Relaxed surfaces of Sr4PtSb2 (I-42d)

Miller indices refer to the conventional cell with roughly a = 9.8 Å, c = 9.8 Å. A slab's termination, or an adsorbate's site, needn't be the most stable one. Unless it was free, the lattice is the bulk crystal's, which may come from another functional.

A (100) slab (6 Pt, 12 Sb and 24 Sr atoms), relaxed in r2SCAN with the first 17 atoms held:
42
Lattice="9.754 0 0 0 9.8551 0 0 0 30.0309" pbc="T T F"
Sr 7.949 4.411 12.577
Sr 6.682 7.908 12.577
Sb 7.315 1.232 13.148
Sr 0.692 0.517 13.69
Sr 4.185 1.947 13.69
Sb 1.263 3.696 14.324
Sb 3.614 8.623 14.324
Sr 4.185 5.444 14.957
Sr 0.692 6.875 14.957
Sb 7.315 6.159 15.499
Sr 7.949 2.98 16.07
Sr 6.682 9.338 16.07
Pt 0 0 16.762
Pt 4.877 2.464 16.762
Sr 1.805 2.98 17.454
Sr 3.072 9.338 17.454
Sb 2.438 6.159 18.025
Sr 1.243 3.174 7.892
Sb 2.351 6.094 8.334
Sr 5.4 5.604 8.986
Sr 9.088 6.746 9.086
Sb 8.077 3.646 9.184
Sb 6.358 8.62 9.371
Sr 5.506 1.847 10.188
Sr 8.932 0.601 10.317
Sb 2.292 1.498 10.534
Sr 3.091 8.269 10.804
Sr 2.016 4.665 11.351
Pt 0.064 7.477 11.94
Pt 4.987 4.809 11.973
Sr 5.525 5.463 18.414
Sr 9.106 6.853 18.413
Sb 8.338 3.686 19.43
Sb 6.29 8.631 19.427
Sr 9.185 0.403 19.881
Sr 5.443 2.06 19.884
Sb 2.437 1.231 20.309
Sr 1.572 4.467 20.896
Sr 3.303 7.851 20.895
Pt 4.61 5.026 21.227
Pt 0.264 7.292 21.226
Sr 7.314 6.16 21.613

A (100) slab (6 Pt, 12 Sb and 24 Sr atoms), relaxed in r2SCAN:
42
Lattice="9.754 0 0 0 9.8551 0 0 0 30.0309" pbc="T T F"
Pt 4.502 2.632 8.084
Sr 1.733 3.396 8.444
Sr 3.746 9.614 8.408
Sb 2.382 6.561 8.93
Sr 5.36 5.389 9.373
Sr 9.092 6.807 9.788
Sb 8.385 3.714 9.947
Sb 6.354 8.589 10.015
Sr 5.546 2.011 10.793
Sr 8.963 0.653 10.968
Sb 2.362 1.298 11.223
Sr 3.053 8.043 11.825
Sr 1.909 4.51 11.943
Pt 4.905 4.945 12.57
Pt 0.018 7.413 12.674
Sr 7.98 4.401 13.208
Sr 6.655 7.903 13.242
Sb 7.308 1.242 13.88
Sr 0.701 0.519 14.4
Sr 4.182 1.954 14.399
Sb 1.26 3.696 15.015
Sb 3.616 8.623 15.015
Sr 4.182 5.437 15.632
Sr 0.701 6.872 15.63
Sb 7.308 6.15 16.151
Sr 7.98 2.99 16.823
Sr 6.655 9.343 16.789
Pt 0.018 9.833 17.357
Pt 4.905 2.447 17.461
Sr 1.909 2.881 18.088
Sr 3.053 9.203 18.205
Sb 2.362 6.093 18.808
Sr 8.963 6.738 19.063
Sr 5.546 5.38 19.238
Sb 6.354 8.658 20.016
Sb 8.385 3.678 20.084
Sr 9.092 0.584 20.243
Sr 5.36 2.003 20.658
Sb 2.382 0.83 21.101
Sr 1.733 3.995 21.587
Sr 3.746 7.632 21.622
Pt 4.502 4.759 21.947

A (100) slab (6 Pt, 12 Sb and 24 Sr atoms), relaxed in r2SCAN with the first 17 atoms held:
42
Lattice="9.754 0 0 0 9.8551 0 0 0 29.489" pbc="T T F"
Sb 2.438 6.159 12.035
Sr 5.569 5.444 12.577
Sr 9.062 6.875 12.577
Sb 8.491 3.696 13.21
Sb 6.14 8.623 13.21
Sr 9.062 0.517 13.844
Sr 5.569 1.947 13.844
Sb 2.438 1.232 14.386
Sr 1.805 4.411 14.957
Sr 3.072 7.908 14.957
Pt 4.877 4.928 15.649
Pt 0 7.391 15.649
Sr 7.949 4.411 16.341
Sr 6.682 7.908 16.341
Sb 7.315 1.232 16.912
Sr 0.692 0.517 17.454
Sr 4.185 1.947 17.454
Sr 0.599 0.625 7.928
Sr 4.278 1.839 7.928
Sb 1.594 3.63 8.127
Sb 3.283 8.689 8.127
Sr 4.19 5.686 9.02
Sr 0.687 6.633 9.02
Sb 7.315 6.159 9.552
Sr 7.976 3.077 10.095
Sr 6.655 9.242 10.095
Pt 9.609 0.23 10.706
Pt 5.022 2.233 10.706
Sr 1.804 2.974 11.419
Sr 3.073 9.345 11.419
Sb 1.304 3.703 18.067
Sb 3.573 8.616 18.067
Sr 4.217 5.533 18.886
Sr 0.66 6.786 18.886
Sb 7.315 6.159 19.134
Sr 7.971 3.012 19.84
Sr 6.66 9.306 19.84
Pt 0.04 0.638 20.427
Pt 4.837 1.826 20.427
Sr 2.15 3.056 21.113
Sr 2.727 9.263 21.113
Sb 2.438 6.159 21.679

A (112) slab (6 Pt, 12 Sb and 24 Sr atoms), relaxed in r2SCAN with the first 18 atoms held:
42
Lattice="8.4765 0 0 0 13.7942 0 0 0 27.1562" pbc="T T F"
Sr 6.587 1.766 11.437
Sr 2.349 8.58 11.437
Sr 0.952 4.236 11.709
Sr 5.19 6.11 11.709
Sr 7.868 12.029 12.352
Sr 3.63 12.111 12.352
Sb 1.297 0.831 12.835
Sb 5.535 9.515 12.835
Sr 3.825 2.661 13.762
Sb 6.887 4.28 13.801
Sb 2.649 6.066 13.801
Sr 8.064 7.684 13.762
Pt 5.495 0 14.32
Pt 1.257 10.346 14.32
Sr 7.961 1.683 15.447
Sr 3.723 8.663 15.447
Sr 6.564 11.133 15.719
Sr 2.326 13.007 15.719
Sr 3.674 10.677 7.996
Sr 7.912 13.463 7.996
Sb 0.2 2.74 8.543
Sb 4.438 7.606 8.543
Sr 6.334 4.911 8.587
Sr 2.096 5.435 8.587
Sb 1.165 11.305 9.658
Sb 5.403 12.835 9.658
Sr 2.692 1.025 9.811
Sr 6.93 9.321 9.811
Pt 4.104 3.672 10.376
Pt 8.342 6.673 10.376
Sr 0.753 5.193 16.591
Sr 4.991 5.152 16.591
Sb 2.856 2.535 16.882
Sb 7.094 7.811 16.882
Sb 4.011 11.262 17.791
Sb 8.249 12.878 17.791
Sr 5.321 0.588 17.855
Pt 7.049 3.208 17.868
Pt 2.811 7.138 17.868
Sr 1.083 9.757 17.855
Sr 0.731 1.78 19.069
Sr 4.97 8.566 19.069

A (001) slab (6 Pt, 12 Sb and 24 Sr atoms), relaxed in r2SCAN with the first 19 atoms held:
42
Lattice="9.754 0 0 0 9.754 0 0 0 30.1826" pbc="T T F"
Sb 7.315 1.263 11.912
Sb 2.438 8.491 11.912
Sr 4.185 1.805 12.628
Sr 5.569 7.949 12.628
Pt 4.877 4.877 13.144
Sr 7.949 4.185 13.661
Sr 1.805 5.569 13.661
Sb 1.263 2.438 14.376
Sb 8.491 7.315 14.376
Sr 7.949 0.692 15.091
Sr 1.805 9.062 15.091
Pt 4.877 0 15.608
Sr 4.185 3.072 16.125
Sr 5.569 6.682 16.125
Sb 7.315 3.614 16.84
Sb 2.438 6.14 16.84
Sr 0.692 3.072 17.555
Sr 9.062 6.682 17.555
Pt 0 0 18.072
Sr 8.828 6.59 8.131
Pt 9.628 9.336 8.649
Sr 2.885 9.214 8.819
Sr 6.723 0.507 8.866
Sb 5.756 7.183 9.109
Sb 3.82 2.491 9.269
Sr 2.964 5.503 10.205
Sr 6.444 4.236 10.44
Pt 9.562 5.07 10.696
Sr 0.67 2.003 10.943
Sr 9.09 8.091 11.349
Sr 6.794 0.686 18.545
Sr 2.957 9.064 18.549
Sb 3.801 2.4 19.446
Sb 5.951 7.351 19.448
Pt 0 4.874 19.983
Sr 6.857 4.13 20.091
Sr 2.894 5.622 20.092
Sr 0.975 1.787 21.127
Sr 8.775 7.964 21.13
Sb 7.693 1.344 21.707
Sb 2.058 8.408 21.71
Sr 4.876 9.752 21.778

A (211) slab (6 Pt, 12 Sb and 24 Sr atoms), relaxed in r2SCAN with the first 16 atoms held:
42
Lattice="8.4765 0 0 0.1169 13.8654 0 0 0 27.3556" pbc="T T F"
Sr 1.67 5.054 11.678
Sr 6.011 7.002 11.689
Sr 7.594 12.948 12.159
Sr 3.356 12.989 12.231
Pt 1.374 1.668 12.712
Sb 5.71 10.303 12.694
Sr 7.384 3.483 13.611
Sb 4.198 5.16 13.727
Pt 8.476 6.862 13.709
Sr 3.169 8.467 13.696
Sb 5.572 0.793 14.172
Sb 1.472 11.191 14.244
Sr 3.043 2.508 15.298
Sr 7.407 9.399 15.322
Sr 0.282 0.046 15.678
Sr 4.534 11.963 15.667
Sr 3.554 0.433 8.06
Sr 0.482 6.187 8.41
Sb 2.55 3.448 8.519
Sr 4.785 5.783 8.455
Pt 6.732 8.125 8.971
Sb 1.529 12.354 9.517
Sr 4.592 10.386 9.615
Sr 0.105 1.564 9.683
Pt 5.583 13.693 10.071
Sb 2.819 7.706 10.18
Sb 7.06 4.293 10.31
Sr 0.263 9.564 10.868
Sr 4.453 2.498 11.262
Sr 6.094 6.063 16.179
Sr 1.996 6.064 16.525
Pt 4.175 8.876 16.562
Sb 8.44 3.318 16.877
Pt 2.989 13.837 17.33
Sr 5.745 1.349 17.574
Sr 1.56 10.628 17.655
Sb 7.114 12.185 17.959
Sb 8.32 7.777 18.279
Sb 4.259 4.259 18.517
Sr 5.751 9.476 18.901
Sr 1.99 2.038 19.006
Sr 7.284 4.978 19.421
